Relaxed structures: I-42m Cu2CdGeSe4(001) on P42/nmc HfO2(001)

2 cells of Cu2CdGeSe4(001) on 5 of HfO2(001), with [110] along [120]; the film is strained by −2.1% and −2.1% in the plane and +2.9% along its normal. The learned potential PET-MAD placed the film on the substrate, for up to three pairs of terminations. DFT then relaxed up to 6 Å on each side of the interface, with the rest of the substrate held and the rest of the film rigid, and the same atoms of each slab alone.

The interface (8 Cd, 16 Cu, 8 Ge, 35 Hf, 70 O and 32 Se atoms), relaxed in r2SCAN+rVV10:
169
Lattice="3.5642 7.1284 0 -7.1284 3.5642 0 0 0 53.76" pbc="T T F"
O -5.373 3.572 6.713
O -1.809 3.572 6.713
O 1.755 3.572 6.713
O -1.809 7.136 6.713
O 1.755 7.136 6.713
Hf -1.805 1.789 7.657
Hf -5.369 5.354 7.657
Hf -1.805 5.354 7.657
Hf 1.76 5.354 7.657
Hf -1.805 8.918 7.657
O -0.022 1.791 8.591
O -3.586 5.355 8.591
O -0.022 5.355 8.591
O -3.586 8.92 8.591
O -0.022 8.92 8.591
O -5.367 3.571 9.322
O -1.803 3.571 9.322
O 1.761 3.571 9.322
O -1.803 7.135 9.322
O 1.761 7.135 9.322
Hf -3.588 3.565 10.295
Hf -0.024 3.565 10.295
Hf -3.588 7.129 10.295
Hf -0.024 7.129 10.295
Hf 3.541 7.129 10.295
O -0.004 1.783 11.294
O -3.569 5.347 11.294
O -0.004 5.347 11.294
O -3.569 8.911 11.294
O -0.004 8.911 11.294
O -5.345 3.564 11.892
O -1.78 3.564 11.892
O -5.345 7.129 11.892
O -1.78 7.129 11.892
O 1.784 7.129 11.892
Hf -1.782 1.782 12.905
Hf -5.346 5.346 12.905
Hf -1.782 5.346 12.905
Hf 1.782 5.346 12.905
Hf -1.782 8.911 12.905
O -3.564 1.782 13.943
O 0 1.782 13.943
O -3.564 5.346 13.943
O 0 5.346 13.943
O -3.564 8.911 13.943
O -5.346 3.564 14.443
O -1.782 3.564 14.443
O 1.782 3.564 14.443
O -1.782 7.128 14.443
O 1.782 7.128 14.443
Hf 0 0 15.481
Hf -3.564 3.564 15.481
Hf 0 3.564 15.481
Hf -3.564 7.128 15.481
Hf 0 7.128 15.481
O -3.564 1.782 16.52
O 0 1.782 16.52
O -3.564 5.346 16.52
O 0 5.346 16.52
O -3.564 8.911 16.52
O -5.346 3.564 17.019
O -1.782 3.564 17.019
O 1.782 3.564 17.019
O -1.782 7.128 17.019
O 1.782 7.128 17.019
Hf -1.782 1.782 18.057
Hf -5.346 5.346 18.057
Hf -1.782 5.346 18.057
Hf 1.782 5.346 18.057
Hf -1.782 8.911 18.057
O 0.002 1.801 19.065
O -3.565 5.346 19.079
O 0.001 5.356 19.067
O -3.564 8.928 19.082
O -0.002 8.91 19.066
O -5.353 3.57 19.665
O -1.793 3.57 19.655
O 1.781 3.584 19.668
O -1.795 7.132 19.667
O 1.781 7.134 19.654
Hf -0.006 3.574 20.649
Hf 0.002 7.112 20.646
Hf -3.568 3.583 20.667
Hf -3.565 7.128 20.679
Hf -3.565 10.665 20.665
O -0.06 1.782 21.616
O -0.136 5.345 21.61
O -3.675 5.357 21.65
O -0.083 8.9 21.619
O -3.612 8.9 21.664
O -1.891 3.58 22.344
O 1.729 7.087 22.331
O -5.414 3.561 22.369
O 1.707 3.591 22.383
O -1.878 7.116 22.395
Hf -1.811 1.772 23.222
Hf -1.8 5.341 23.323
Hf 1.792 5.347 23.346
Hf -5.432 5.353 23.283
Hf -1.74 8.903 23.293
O -0.087 1.835 24.187
O -0.016 5.349 24.165
O 0.025 8.833 24.196
O -3.666 5.295 24.261
O -3.513 8.967 24.284
Cu -3.029 4.736 26.173
Cu 2.987 5.977 26.217
Se 1.537 4.288 26.758
Se -1.569 6.408 26.756
Se 0.269 0.877 26.908
Se -3.845 2.703 26.908
Cd -1.791 1.785 28.28
Ge -0.017 5.349 28.281
Cd -3.575 7.137 28.332
Ge -5.351 3.572 28.51
Se -0.868 3.718 29.838
Se 0.848 6.979 29.835
Se -4.525 5.271 29.956
Se -2.617 9 29.954
Cu 0.824 2.708 31.189
Cu -2.673 4.455 31.207
Cu 2.656 6.247 31.205
Cu -0.839 7.995 31.188
Se -0.142 0.964 32.504
Se -3.441 2.612 32.505
Se 1.906 4.394 32.505
Se -1.924 6.31 32.504
Ge -1.793 1.785 34.035
Cd -5.358 3.566 34.033
Cd -0.012 5.348 34.033
Ge -3.575 7.131 34.035
Se -0.968 3.434 35.563
Se -4.394 5.478 35.563
Se 0.952 7.26 35.563
Se -2.75 8.78 35.563
Cu 0.884 2.677 36.872
Cu -2.679 4.458 36.877
Cu 2.668 6.241 36.877
Cu -0.898 8.023 36.872
Se 0.124 0.83 38.185
Se -3.707 2.746 38.184
Se 1.64 4.528 38.184
Se -1.658 6.176 38.185
Cd -1.794 1.784 39.713
Ge -5.357 3.567 39.715
Ge -0.011 5.349 39.715
Cd -3.576 7.13 39.713
Se -0.83 3.696 41.243
Se -4.533 5.216 41.243
Se 0.814 6.998 41.243
Se -2.612 9.042 41.243
Cu 0.886 2.676 42.557
Cu -2.68 4.459 42.552
Cu 2.666 6.241 42.552
Cu -0.896 8.023 42.557
Se -0.123 0.962 43.849
Se -1.905 6.309 43.849
Se -3.456 2.611 43.851
Se 1.891 4.393 43.851
Ge -1.79 1.787 45.365
Ge -3.572 7.134 45.365
Cd -5.354 3.57 45.45
Cd -0.008 5.352 45.45
Se -1.185 3.49 46.925
Se -4.168 5.428 46.927
Se 1.178 7.21 46.927
Se -2.967 8.836 46.925
Cu 0.885 2.671 47.003
Cu -0.897 8.017 47.003

The strained slab of I-42m Cu2CdGeSe4(001) alone (8 Cd, 16 Cu, 8 Ge and 32 Se atoms), relaxed in r2SCAN+rVV10:
64
Lattice="3.5642 7.1284 0 -7.1284 3.5642 0 0 0 33.6" pbc="T T F"
Cu -2.674 4.457 6.643
Cu 2.673 6.239 6.644
Se 0.28 1.005 6.736
Se -3.839 2.557 6.735
Se 1.508 4.34 6.736
Se -1.503 6.352 6.735
Cd -1.782 1.777 8.235
Cd -3.563 7.123 8.235
Ge -5.345 3.56 8.311
Ge 0 5.343 8.311
Se -0.843 3.684 9.825
Se -4.503 5.219 9.826
Se 0.843 7.001 9.826
Se -2.625 9.03 9.825
Cu 0.891 2.67 11.116
Cu -2.673 4.451 11.136
Cu 2.674 6.233 11.136
Cu -0.891 8.016 11.116
Se -0.136 0.955 12.431
Se -3.434 2.604 12.433
Se 1.912 4.386 12.433
Se -1.918 6.302 12.431
Ge -1.786 1.777 13.962
Cd -5.351 3.558 13.96
Cd -0.005 5.34 13.96
Ge -3.568 7.123 13.962
Se -0.962 3.426 15.491
Se -4.388 5.469 15.49
Se 0.959 7.252 15.49
Se -2.744 8.772 15.491
Cu 0.891 2.669 16.799
Cu -2.672 4.45 16.804
Cu 2.675 6.232 16.804
Cu -0.891 8.015 16.799
Se 0.13 0.822 18.113
Se -3.7 2.737 18.111
Se 1.646 4.52 18.111
Se -1.652 6.168 18.113
Cd -1.787 1.776 19.64
Ge -5.35 3.559 19.642
Ge -0.004 5.341 19.642
Cd -3.569 7.122 19.64
Se -0.823 3.687 21.17
Se -4.526 5.208 21.171
Se 0.82 6.99 21.171
Se -2.606 9.034 21.17
Cu 0.892 2.668 22.484
Cu -2.673 4.451 22.479
Cu 2.673 6.233 22.479
Cu -0.89 8.014 22.484
Se -0.117 0.954 23.776
Se -3.449 2.603 23.778
Se 1.897 4.385 23.778
Se -1.899 6.3 23.776
Ge -1.783 1.779 25.292
Ge -3.565 7.125 25.292
Cd -5.348 3.561 25.378
Cd -0.001 5.343 25.378
Cu 0.892 2.662 26.93
Se -1.178 3.482 26.852
Se -4.162 5.42 26.854
Se 1.185 7.202 26.854
Cu -0.891 8.008 26.93
Se -2.961 8.828 26.852
